Relaxed crystal structures

Cu2MgMn3O8 (R-3m), relaxed in r2SCAN+U:
{"group": "R-3m", "cell": {"a": 5.846, "c": 14.462}, "sites": [["Mg", "3a", 0, 0, 0], ["Mn", "9d", 0.5, 0, 0.5], ["Cu", "6c", 0, 0, 0.377], ["O", "6c", 0, 0, 0.2402], ["O", "18h", 0.1514, 0.8486, 0.0938]]}
